Relaxed surfaces of Sc6WO12 (R-3)

Miller indices refer to the conventional cell with roughly a = 9.2 Å, c = 8.8 Å. A slab's termination, or an adsorbate's site, needn't be the most stable one. Unless it was free, the lattice is the bulk crystal's, which may come from another functional.

A (0001) slab with H2O added as an adsorbate (2 H, 37 O, 18 Sc and 3 W atoms), relaxed in r2SCAN with the first 19 atoms held:
60
Lattice="9.2415 0 0 4.6208 8.0034 0 0 0 22.8197" pbc="T T F"
O 1.632 0.308 6.311
O 8.149 1.265 6.302
O 4.066 6.433 6.305
O 10.34 3.843 6.687
O 7.4 5.123 6.697
O 9.974 7.036 6.695
W 9.231 0.003 7.103
Sc 8.39 3.37 7.103
Sc 11.351 5.575 7.091
Sc 7.954 7.053 7.105
Sc 6.024 0.832 7.549
Sc 2.331 2.366 7.548
Sc 5.497 4.808 7.546
O 3.871 1.004 7.717
O 6.427 2.853 7.716
O 3.545 4.153 7.718
O 9.782 1.547 8.339
O 5.674 6.761 8.345
O 12.266 7.722 8.353
O 8.501 3.911 9.117
O 10.835 5.413 9.11
O 8.388 6.693 9.118
O 5.758 1.082 9.611
O 2.675 2.474 9.599
O 5.413 4.446 9.597
Sc 3.785 0.745 9.905
Sc 6.719 2.921 9.905
Sc 3.351 4.367 9.891
W 9.244 5.346 10.175
Sc 10.05 1.941 10.401
Sc 5.882 6.318 10.395
Sc 11.753 7.744 10.43
O 1.933 0.209 10.706
O 8.084 1.563 10.733
O 3.823 6.229 10.716
O 10.086 3.965 11.213
O 7.633 5.271 11.201
O 9.977 6.725 11.248
O 3.581 3.9 11.932
O 4.07 1.171 11.972
O 6.229 3.002 11.96
O 9.978 1.64 12.619
O 5.695 6.532 12.578
O 12.035 7.794 12.649
Sc 2.287 0.287 12.755
Sc 7.789 1.829 12.792
Sc 3.76 5.838 12.777
W 4.598 2.696 13.174
Sc 10.483 3.575 13.222
Sc 7.093 5.075 13.196
Sc 10.141 7.198 13.349
O 8.482 3.623 13.646
O 11.115 5.464 13.615
O 8.123 6.809 13.635
O 5.778 1.533 14.013
O 2.996 2.364 14.027
O 5.112 4.305 13.972
H 5.542 0.478 15.546
O 10.183 7.509 15.63
H 9.31 7.247 15.943

A (0001) slab with H2O added as an adsorbate (2 H, 37 O, 18 Sc and 3 W atoms), relaxed in r2SCAN with the first 19 atoms held:
60
Lattice="9.2415 0 0 4.6208 8.0034 0 0 0 22.8197" pbc="T T F"
O 1.632 0.308 6.311
O 8.149 1.265 6.302
O 4.066 6.433 6.305
O 10.34 3.843 6.687
O 7.4 5.123 6.697
O 9.974 7.036 6.695
W 9.231 0.003 7.103
Sc 8.39 3.37 7.103
Sc 11.351 5.575 7.091
Sc 7.954 7.053 7.105
Sc 6.024 0.832 7.549
Sc 2.331 2.366 7.548
Sc 5.497 4.808 7.546
O 3.871 1.004 7.717
O 6.427 2.853 7.716
O 3.545 4.153 7.718
O 9.782 1.547 8.339
O 5.674 6.761 8.345
O 12.266 7.722 8.353
O 8.497 3.928 9.101
O 10.832 5.413 9.096
O 8.374 6.695 9.11
O 5.756 1.104 9.623
O 2.699 2.46 9.612
O 5.397 4.436 9.61
Sc 3.79 0.722 9.949
Sc 6.711 2.931 9.922
Sc 3.337 4.36 9.919
W 9.238 5.342 10.147
Sc 10.093 1.935 10.409
Sc 5.876 6.304 10.393
Sc 11.768 7.773 10.409
O 1.919 0.183 10.704
O 8.112 1.597 10.712
O 3.807 6.232 10.713
O 10.124 4.008 11.189
O 7.636 5.237 11.187
O 9.956 6.788 11.191
O 6.233 2.946 12.015
O 3.564 3.924 11.994
O 4.012 1.143 12.054
O 10.031 1.696 12.575
O 5.683 6.475 12.57
O 12.041 7.845 12.604
Sc 2.208 0.203 12.806
Sc 7.899 1.832 12.763
Sc 3.721 5.887 12.769
Sc 10.552 3.66 13.204
Sc 7.117 5.012 13.196
Sc 10.053 7.323 13.206
W 4.618 2.684 13.258
O 8.533 3.622 13.631
O 11.071 5.585 13.614
O 8.147 6.746 13.623
O 5.233 4.244 14.038
O 5.612 1.38 14.083
O 2.995 2.578 14.144
O 1.8 0.413 15.056
H 2.253 1.284 15.116
H 7.055 7.771 15.393

A (0001) slab with NH3 added as an adsorbate (3 H, 1 N, 36 O, 18 Sc and 3 W atoms), relaxed in r2SCAN with the first 19 atoms held:
61
Lattice="9.2415 0 0 4.6208 8.0034 0 0 0 22.8197" pbc="T T F"
O 1.632 0.308 6.311
O 8.149 1.265 6.302
O 4.066 6.433 6.305
O 10.34 3.843 6.687
O 7.4 5.123 6.697
O 9.974 7.036 6.695
W 9.231 0.003 7.103
Sc 8.39 3.37 7.103
Sc 11.351 5.575 7.091
Sc 7.954 7.053 7.105
Sc 6.024 0.832 7.549
Sc 2.331 2.366 7.548
Sc 5.497 4.808 7.546
O 3.871 1.004 7.717
O 6.427 2.853 7.716
O 3.545 4.153 7.718
O 9.782 1.547 8.339
O 5.674 6.761 8.345
O 12.266 7.722 8.353
O 8.501 3.913 9.117
O 10.837 5.415 9.109
O 8.392 6.697 9.118
O 5.758 1.082 9.611
O 2.675 2.473 9.598
O 5.409 4.445 9.598
Sc 3.785 0.744 9.904
Sc 6.719 2.924 9.905
Sc 3.349 4.364 9.895
W 9.248 5.353 10.175
Sc 10.051 1.94 10.397
Sc 5.88 6.316 10.395
Sc 11.75 7.744 10.432
O 1.931 0.207 10.703
O 8.084 1.566 10.732
O 3.821 6.229 10.714
O 10.089 3.965 11.207
O 7.632 5.27 11.196
O 9.981 6.72 11.253
O 3.569 3.901 11.942
O 4.062 1.171 11.965
O 6.23 3.002 11.965
O 9.979 1.642 12.615
O 5.693 6.523 12.582
O 12.043 7.796 12.652
Sc 2.29 0.29 12.75
Sc 7.801 1.831 12.785
Sc 3.757 5.836 12.77
W 4.606 2.682 13.185
Sc 10.505 3.582 13.204
Sc 7.104 5.075 13.188
Sc 10.141 7.237 13.382
O 11.127 5.471 13.646
O 8.124 6.812 13.63
O 8.493 3.625 13.65
O 5.757 1.492 14
O 2.991 2.359 14.028
O 5.121 4.285 13.99
N 10.198 7.263 15.726
H 9.26 6.994 16.002
H 5.763 0.185 16.093
H 10.846 6.596 16.124

A (0001) slab with NH3 added as an adsorbate (3 H, 1 N, 36 O, 18 Sc and 3 W atoms), relaxed in r2SCAN with the first 19 atoms held:
61
Lattice="9.2415 0 0 4.6208 8.0034 0 0 0 22.8197" pbc="T T F"
O 1.632 0.308 6.311
O 8.149 1.265 6.302
O 4.066 6.433 6.305
O 10.34 3.843 6.687
O 7.4 5.123 6.697
O 9.974 7.036 6.695
W 9.231 0.003 7.103
Sc 8.39 3.37 7.103
Sc 11.351 5.575 7.091
Sc 7.954 7.053 7.105
Sc 6.024 0.832 7.549
Sc 2.331 2.366 7.548
Sc 5.497 4.808 7.546
O 3.871 1.004 7.717
O 6.427 2.853 7.716
O 3.545 4.153 7.718
O 9.782 1.547 8.339
O 5.674 6.761 8.345
O 12.266 7.722 8.353
O 8.492 3.92 9.104
O 10.836 5.406 9.102
O 8.378 6.684 9.103
O 5.755 1.095 9.609
O 2.7 2.461 9.62
O 5.392 4.44 9.615
Sc 3.793 0.719 9.924
Sc 6.701 2.924 9.91
Sc 3.335 4.365 9.953
W 9.236 5.336 10.146
Sc 10.074 1.936 10.397
Sc 5.854 6.297 10.418
Sc 11.764 7.763 10.402
O 1.924 0.188 10.706
O 8.101 1.598 10.707
O 3.806 6.242 10.723
O 10.132 3.983 11.183
O 7.65 5.244 11.205
O 9.956 6.771 11.179
O 4.06 1.097 12.018
O 6.204 2.947 11.98
O 3.588 3.95 12.053
O 9.994 1.658 12.605
O 5.691 6.481 12.581
O 12.003 7.852 12.579
Sc 2.255 0.268 12.751
Sc 7.841 1.848 12.757
Sc 3.686 5.982 12.85
Sc 10.549 3.639 13.194
Sc 7.133 5.065 13.217
Sc 10.008 7.355 13.177
W 4.63 2.676 13.258
O 8.52 3.626 13.62
O 10.988 5.579 13.6
O 8.096 6.823 13.66
O 5.674 1.36 14.042
O 2.989 2.419 14.062
O 5.312 4.135 14.133
N 4.04 6.481 15.156
H 4.501 5.622 15.449
H 4.604 7.257 15.48
H 12.385 6.526 15.624

A (0001) slab with NH3 added as an adsorbate (3 H, 1 N, 36 O, 18 Sc and 3 W atoms), relaxed in r2SCAN with the first 19 atoms held:
61
Lattice="9.2415 0 0 4.6208 8.0034 0 0 0 22.8197" pbc="T T F"
O 1.632 0.308 6.311
O 8.149 1.265 6.302
O 4.066 6.433 6.305
O 10.34 3.843 6.687
O 7.4 5.123 6.697
O 9.974 7.036 6.695
W 9.231 0.003 7.103
Sc 8.39 3.37 7.103
Sc 11.351 5.575 7.091
Sc 7.954 7.053 7.105
Sc 6.024 0.832 7.549
Sc 2.331 2.366 7.548
Sc 5.497 4.808 7.546
O 3.871 1.004 7.717
O 6.427 2.853 7.716
O 3.545 4.153 7.718
O 9.782 1.547 8.339
O 5.674 6.761 8.345
O 12.266 7.722 8.353
O 8.503 3.911 9.118
O 10.837 5.416 9.11
O 8.394 6.697 9.117
O 5.758 1.083 9.613
O 2.674 2.473 9.598
O 5.408 4.444 9.598
Sc 3.785 0.746 9.902
Sc 6.722 2.926 9.908
Sc 3.348 4.364 9.895
W 9.248 5.354 10.177
Sc 10.05 1.941 10.397
Sc 5.877 6.316 10.392
Sc 11.751 7.744 10.43
O 1.932 0.205 10.701
O 8.085 1.562 10.733
O 3.819 6.227 10.714
O 10.089 3.966 11.208
O 7.629 5.27 11.191
O 9.978 6.72 11.256
O 3.564 3.9 11.946
O 4.059 1.18 11.967
O 6.239 3.01 11.97
O 9.985 1.642 12.617
O 5.691 6.523 12.577
Sc 2.283 0.278 12.746
O 12.041 7.794 12.653
Sc 7.801 1.831 12.787
Sc 3.756 5.837 12.771
W 4.6 2.681 13.188
Sc 10.507 3.584 13.207
Sc 7.096 5.063 13.181
Sc 10.139 7.234 13.384
O 11.127 5.472 13.65
O 8.121 6.807 13.621
O 8.496 3.624 13.651
O 5.758 1.493 13.998
O 2.995 2.37 14.044
O 5.123 4.29 13.984
N 10.153 7.262 15.734
H 9.273 6.832 15.995
H 5.541 0.21 16.083
H 10.9 6.733 16.165

A (0001) slab (36 O, 18 Sc and 3 W atoms), relaxed in r2SCAN with the first 19 atoms held:
57
Lattice="9.2415 0 0 4.6208 8.0034 0 0 0 22.8197" pbc="T T F"
O 1.632 0.308 6.311
O 8.149 1.265 6.302
O 4.066 6.433 6.305
O 10.34 3.843 6.687
O 7.4 5.123 6.697
O 9.974 7.036 6.695
W 9.231 0.003 7.103
Sc 8.39 3.37 7.103
Sc 11.351 5.575 7.091
Sc 7.954 7.053 7.105
Sc 6.024 0.832 7.549
Sc 2.331 2.366 7.548
Sc 5.497 4.808 7.546
O 3.871 1.004 7.717
O 6.427 2.853 7.716
O 3.545 4.153 7.718
O 9.782 1.547 8.339
O 5.674 6.761 8.345
O 12.266 7.722 8.353
O 8.493 3.922 9.113
O 10.831 5.408 9.106
O 8.374 6.692 9.116
O 5.757 1.086 9.607
O 2.684 2.468 9.605
O 5.408 4.447 9.605
Sc 3.786 0.731 9.916
Sc 6.703 2.918 9.908
Sc 3.347 4.362 9.912
W 9.235 5.34 10.161
Sc 10.063 1.944 10.405
Sc 5.882 6.315 10.407
Sc 11.768 7.758 10.412
O 1.924 0.205 10.715
O 8.093 1.587 10.714
O 3.822 6.229 10.716
O 10.099 3.986 11.205
O 7.641 5.27 11.216
O 9.979 6.756 11.21
O 4.066 1.13 11.979
O 6.206 2.958 11.968
O 3.558 3.915 11.975
O 9.98 1.67 12.603
O 5.685 6.524 12.603
O 12.046 7.822 12.606
Sc 2.278 0.309 12.772
Sc 7.825 1.841 12.774
Sc 3.734 5.869 12.775
W 4.618 2.674 13.216
Sc 10.517 3.624 13.217
Sc 7.12 5.102 13.232
Sc 10.082 7.306 13.221
O 8.496 3.641 13.626
O 11.072 5.553 13.624
O 8.133 6.834 13.634
O 5.702 1.409 14.013
O 2.978 2.366 14.011
O 5.163 4.246 14.017
